Relaxed structures: P21/c NdPO4(010) on Fd-3m Si(111)

2 cells of NdPO4(010) on 7 of Si(111), with [100] along [1-21]; the film is strained by +4.1% and +2.8% in the plane and −2.3% along its normal. The learned potential PET-MAD placed the film on the substrate, for up to three pairs of terminations. DFT then relaxed up to 6 Å on each side of the interface, with the rest of the substrate held and the rest of the film rigid, and the same atoms of each slab alone.

The interface (7 H, 24 Nd, 96 O, 24 P and 112 Si atoms), relaxed in r2SCAN+rVV10:
263
Lattice="0 6.6516 0 -13.441 -3.3258 0 0 0 60.48" pbc="T T F"
H -13.43 -3.32 7.137
H -11.509 0.006 7.137
H -7.669 0.006 7.137
H -3.829 0.006 7.137
H -9.589 3.332 7.137
H -5.749 3.332 7.137
H -1.909 3.332 7.137
Si -13.432 -3.322 8.63
Si -11.512 0.004 8.63
Si -7.672 0.004 8.63
Si -3.832 0.004 8.63
Si -9.592 3.33 8.63
Si -5.752 3.33 8.63
Si -1.911 3.33 8.63
Si -11.513 -2.215 9.386
Si -13.433 1.111 9.386
Si -9.593 1.111 9.386
Si -5.753 1.111 9.386
Si -1.913 1.111 9.386
Si -7.673 4.437 9.386
Si -3.833 4.437 9.386
Si -11.512 -2.214 11.736
Si -13.432 1.112 11.736
Si -9.591 1.112 11.736
Si -5.751 1.112 11.736
Si -1.911 1.112 11.736
Si -7.671 4.438 11.736
Si -3.831 4.438 11.736
Si -13.431 -1.106 12.515
Si -9.591 -1.106 12.515
Si -5.751 -1.106 12.515
Si -11.511 2.22 12.515
Si -7.671 2.22 12.515
Si -3.831 2.22 12.515
Si -1.911 5.546 12.515
Si -9.601 -1.109 14.862
Si -5.76 -1.109 14.862
Si -11.521 2.217 14.862
Si -7.681 2.217 14.862
Si -3.84 2.217 14.862
Si 0 2.217 14.862
Si -1.92 5.543 14.862
Si -11.521 0 15.646
Si -7.681 0 15.646
Si -3.84 0 15.646
Si 0 0 15.646
Si -9.601 3.326 15.646
Si -5.76 3.326 15.646
Si -1.92 3.326 15.646
Si -11.521 0 17.997
Si -7.681 0 17.997
Si -3.84 0 17.997
Si 0 0 17.997
Si -9.601 3.326 17.997
Si -5.76 3.326 17.997
Si -1.92 3.326 17.997
Si -11.521 -2.217 18.781
Si -9.601 1.109 18.781
Si -5.76 1.109 18.781
Si -1.92 1.109 18.781
Si -7.681 4.434 18.781
Si -3.84 4.434 18.781
Si 0 4.434 18.781
Si -11.521 -2.217 21.133
Si -9.601 1.109 21.133
Si -5.76 1.109 21.133
Si -1.92 1.109 21.133
Si -7.681 4.434 21.133
Si -3.84 4.434 21.133
Si 0 4.434 21.133
Si -9.601 -1.109 21.917
Si -5.76 -1.109 21.917
Si -11.521 2.217 21.917
Si -7.681 2.217 21.917
Si -3.84 2.217 21.917
Si 0 2.217 21.917
Si -1.92 5.543 21.917
Si -9.601 -1.109 24.269
Si -5.76 -1.109 24.269
Si -11.521 2.217 24.269
Si -7.681 2.217 24.269
Si -3.84 2.217 24.269
Si 0 2.217 24.269
Si -1.92 5.543 24.269
Si -11.521 0 25.053
Si -7.681 0 25.053
Si -3.84 0 25.053
Si 0 0 25.053
Si -9.601 3.326 25.053
Si -5.76 3.326 25.053
Si -1.92 3.326 25.053
Si -13.437 -3.302 27.419
Si -11.51 -0.031 27.434
Si -7.702 -0.006 27.39
Si -3.802 0.009 27.409
Si -9.601 3.328 27.435
Si -1.948 3.298 27.408
Si -5.768 3.383 27.397
Si -5.757 1.139 28.015
Si -0.021 4.433 28.077
Si -9.601 1.108 28.211
Si -7.69 4.452 28.238
Si -3.834 4.45 28.212
Si -11.517 -2.25 28.315
Si -1.904 1.103 28.293
Si -5.819 1.204 30.328
Si -0.146 4.49 30.382
Si -9.493 1.019 30.564
Si -7.71 4.434 30.606
Si -3.769 4.465 30.585
Si -1.963 1.008 30.711
Si -11.414 -2.219 30.777
Si -5.744 -0.998 31.1
Si -11.54 1.991 31.148
Si -3.921 2.214 31.197
Si -0.03 2.297 31.208
Si -7.639 2.217 31.39
Si -9.478 -1.065 31.686
Si -1.906 5.457 31.666
O -5.705 -0.511 32.788
O -11.806 1.474 32.906
O -13.426 -0.595 32.967
P -12.437 0.325 33.779
Nd -5.788 2.05 33.902
Nd -12.354 -2.967 33.978
O -7.087 4.364 34.038
P -5.858 -1.395 34.082
O -9.937 3.528 34.128
O -3.141 2.072 34.154
O -4.644 4.341 34.229
O -11.432 -0.683 34.313
O -1.161 0.402 34.53
O -8.113 1.657 34.631
O -13.192 1.078 34.875
Nd -9.014 -0.811 35.022
O -6.059 -0.303 35.142
P -2.392 1.124 35.103
P -9.248 2.567 35.132
Nd -2.349 4.388 35.083
O -3.314 -0.028 35.577
O -10.315 1.536 35.582
O -1.928 2.101 36.219
O -8.764 3.559 36.221
O -12.133 -2.937 36.292
O -5.382 2.128 36.283
O -10.569 -0.961 36.91
O -3.863 4.12 36.964
O -7.873 -0.27 37.333
Nd -5.058 -0.169 37.349
O -1.142 4.744 37.317
P -11.72 -1.884 37.356
Nd -11.824 1.365 37.35
P -5.009 3.156 37.368
O -12.864 -0.916 37.689
O -6.164 4.1 37.711
O -2.718 0.001 38.184
O -9.459 1.642 38.184
O -11.201 -2.751 38.532
P -8.331 0.647 38.513
O -4.48 2.238 38.532
Nd -1.804 2.324 38.531
Nd -8.525 3.987 38.531
P -1.611 5.636 38.513
O -7.122 1.51 38.924
O -0.402 6.498 38.924
O -8.849 -0.347 39.571
O -2.128 4.641 39.571
O -5.203 -0.532 39.696
O -11.923 1.131 39.696
O -0.206 2.599 40.343
O -6.927 4.262 40.343
Nd -5.52 1.785 40.733
O -2.85 1.876 40.735
Nd -12.24 3.448 40.733
O -9.571 3.538 40.735
P -12.44 0.137 40.756
P -5.719 5.125 40.756
O -11.339 -0.831 41.154
O -4.618 4.157 41.154
O -1.262 -0.002 41.504
O -7.982 1.661 41.504
Nd -8.881 -0.709 41.926
O -6.211 -0.621 41.924
O -12.931 1.041 41.924
P -2.36 0.969 41.902
P -9.081 2.632 41.902
Nd -2.16 4.28 41.926
O -3.57 0.108 42.314
O -10.29 1.771 42.314
O -1.84 1.96 42.963
O -8.56 3.623 42.963
O -12.213 -2.838 43.087
O -5.492 2.15 43.087
O -10.482 -0.985 43.734
O -3.761 4.004 43.734
P -11.691 -1.847 44.146
O -7.84 -0.256 44.126
Nd -5.168 -0.169 44.126
Nd -11.889 1.494 44.126
P -4.97 3.142 44.146
O -1.119 4.733 44.126
O -12.789 -0.874 44.545
O -6.069 4.114 44.545
O -2.71 -0.044 44.898
O -9.431 1.619 44.898
O -11.201 -2.751 45.315
P -8.331 0.647 45.295
O -4.48 2.238 45.315
Nd -1.804 2.324 45.314
Nd -8.525 3.987 45.314
P -1.611 5.636 45.295
O -7.122 1.51 45.707
O -0.402 6.498 45.707
O -8.849 -0.347 46.354
O -2.128 4.641 46.354
O -5.203 -0.532 46.479
O -11.923 1.131 46.479
O -0.206 2.599 47.126
O -6.927 4.262 47.126
P -12.44 0.137 47.539
Nd -5.52 1.785 47.516
O -2.85 1.876 47.517
Nd -12.24 3.448 47.516
O -9.571 3.538 47.517
P -5.719 5.125 47.539
O -11.327 -0.858 47.875
O -4.606 4.13 47.875
O -1.235 0.023 48.332
O -7.955 1.686 48.332
O -6.178 -0.625 48.723
O -12.898 1.038 48.723
P -2.357 0.986 48.697
P -9.078 2.649 48.697
Nd -8.95 -0.641 48.772
Nd -2.23 4.348 48.772
O -3.538 0.105 49.152
O -10.259 1.768 49.152
O -1.917 1.987 49.791
O -8.638 3.65 49.791
O -12.243 -2.824 49.983
O -5.522 2.164 49.983
O -10.669 -0.832 50.496
O -3.949 4.157 50.496
O -7.799 -0.393 50.9
O -1.078 4.596 50.9
Nd -5.138 -0.186 51.027
Nd -11.859 1.477 51.027
P -11.616 -1.905 51.066
P -4.895 3.084 51.066
O -12.697 -1.049 51.778
O -5.977 3.94 51.778
O -2.759 -0.404 52.031
O -9.479 1.259 52.031
O -4.124 2.086 51.963
O -10.844 3.749 51.963
Nd -1.618 1.916 52.141
Nd -8.339 3.579 52.141
P -8.265 0.301 52.236
P -1.544 5.29 52.236
O -7.096 1.237 52.611
O -0.376 6.225 52.611
O -8.538 -0.877 53.177
O -1.817 4.111 53.177

The strained slab of P21/c NdPO4(010) alone (24 Nd, 96 O and 24 P atoms), relaxed in r2SCAN+rVV10:
144
Lattice="0 6.6516 0 -13.441 -3.3258 0 0 0 33.6" pbc="T T F"
O -5.542 0.072 6.819
O -12.262 1.735 6.819
O -0.191 2.863 7.257
O -6.915 4.528 7.258
P -5.785 -1.161 7.693
P -12.504 0.501 7.693
Nd -12.439 -2.699 7.751
O -11.265 -0.452 7.844
Nd -5.719 2.29 7.751
O -4.547 4.537 7.844
O -3.223 2.06 7.925
O -9.943 3.722 7.925
O -1.336 0.219 8.145
O -8.057 1.882 8.144
P -2.456 1.056 8.823
P -9.177 2.719 8.823
Nd -8.949 -0.678 8.901
Nd -2.229 4.311 8.902
O -6.279 -0.579 9.063
O -13 1.081 9.063
O -3.396 -0.035 9.375
O -10.116 1.628 9.375
O -1.867 2 9.918
O -8.588 3.662 9.918
O -12.171 -2.847 10.052
O -5.45 2.142 10.052
O -10.575 -0.927 10.68
O -3.854 4.062 10.68
P -11.744 -1.829 11.143
O -7.919 -0.243 11.102
Nd -5.091 -0.214 11.091
Nd -11.811 1.448 11.091
P -5.024 3.16 11.143
O -1.198 4.745 11.102
O -12.867 -0.865 11.51
O -6.146 4.124 11.511
O -2.745 0.021 11.959
O -9.465 1.684 11.959
O -11.226 -2.729 12.304
P -8.357 0.669 12.285
O -4.506 2.26 12.304
Nd -1.829 2.346 12.303
Nd -8.55 4.009 12.303
P -1.636 5.658 12.285
O -7.148 1.532 12.697
O -0.427 6.52 12.697
O -8.874 -0.325 13.343
O -2.154 4.663 13.343
O -5.228 -0.51 13.469
O -11.948 1.153 13.469
O -0.232 2.621 14.115
O -6.952 4.284 14.115
P -12.465 0.159 14.528
Nd -5.545 1.807 14.505
O -2.876 1.897 14.507
Nd -12.266 3.47 14.505
O -9.596 3.56 14.507
P -5.744 5.147 14.528
O -11.364 -0.81 14.926
O -4.643 4.179 14.926
O -1.287 0.02 15.276
O -8.007 1.683 15.276
Nd -8.906 -0.687 15.699
O -6.236 -0.599 15.697
P -2.385 0.991 15.674
O -12.957 1.063 15.697
P -9.106 2.654 15.674
Nd -2.186 4.301 15.699
O -3.595 0.13 16.086
O -10.316 1.793 16.086
O -1.865 1.982 16.735
O -8.585 3.645 16.735
O -12.238 -2.817 16.859
O -5.517 2.172 16.859
O -10.507 -0.963 17.506
O -3.787 4.025 17.506
P -11.716 -1.825 17.918
O -7.865 -0.234 17.898
Nd -5.194 -0.147 17.898
Nd -11.914 1.516 17.898
P -4.996 3.164 17.918
O -1.144 4.755 17.898
O -12.814 -0.852 18.317
O -6.094 4.136 18.317
O -2.735 -0.022 18.67
O -9.456 1.64 18.67
O -11.226 -2.729 19.087
P -8.357 0.669 19.067
O -4.506 2.26 19.087
Nd -1.829 2.346 19.086
Nd -8.55 4.009 19.086
P -1.636 5.658 19.067
O -7.148 1.532 19.479
O -0.427 6.52 19.479
O -8.874 -0.325 20.126
O -2.154 4.663 20.126
O -5.228 -0.51 20.251
O -11.948 1.153 20.251
O -0.232 2.621 20.898
O -6.952 4.284 20.898
P -12.465 0.159 21.311
Nd -5.545 1.807 21.288
O -2.876 1.897 21.289
Nd -12.266 3.47 21.288
O -9.596 3.56 21.289
P -5.744 5.147 21.311
O -11.352 -0.837 21.647
O -4.631 4.152 21.647
O -1.26 0.045 22.105
O -7.981 1.708 22.105
Nd -8.976 -0.619 22.544
O -6.203 -0.603 22.495
P -2.382 1.008 22.47
O -12.924 1.06 22.495
P -9.103 2.671 22.47
Nd -2.255 4.37 22.544
O -3.564 0.127 22.924
O -10.284 1.79 22.924
O -1.942 2.009 23.563
O -8.663 3.671 23.563
O -12.268 -2.802 23.755
O -5.548 2.186 23.755
O -10.695 -0.81 24.268
O -3.974 4.179 24.268
O -7.824 -0.371 24.672
O -1.104 4.618 24.672
P -11.641 -1.883 24.838
Nd -5.163 -0.164 24.799
Nd -11.884 1.499 24.799
P -4.92 3.106 24.838
O -12.723 -1.027 25.55
O -6.002 3.962 25.55
O -4.149 2.108 25.735
O -10.87 3.771 25.735
O -2.784 -0.382 25.803
O -9.505 1.281 25.803
Nd -1.643 1.938 25.913
Nd -8.364 3.6 25.913
P -8.29 0.323 26.008
P -1.569 5.311 26.008
O -7.122 1.259 26.383
O -0.401 6.247 26.383
O -8.563 -0.856 26.949
O -1.843 4.133 26.949
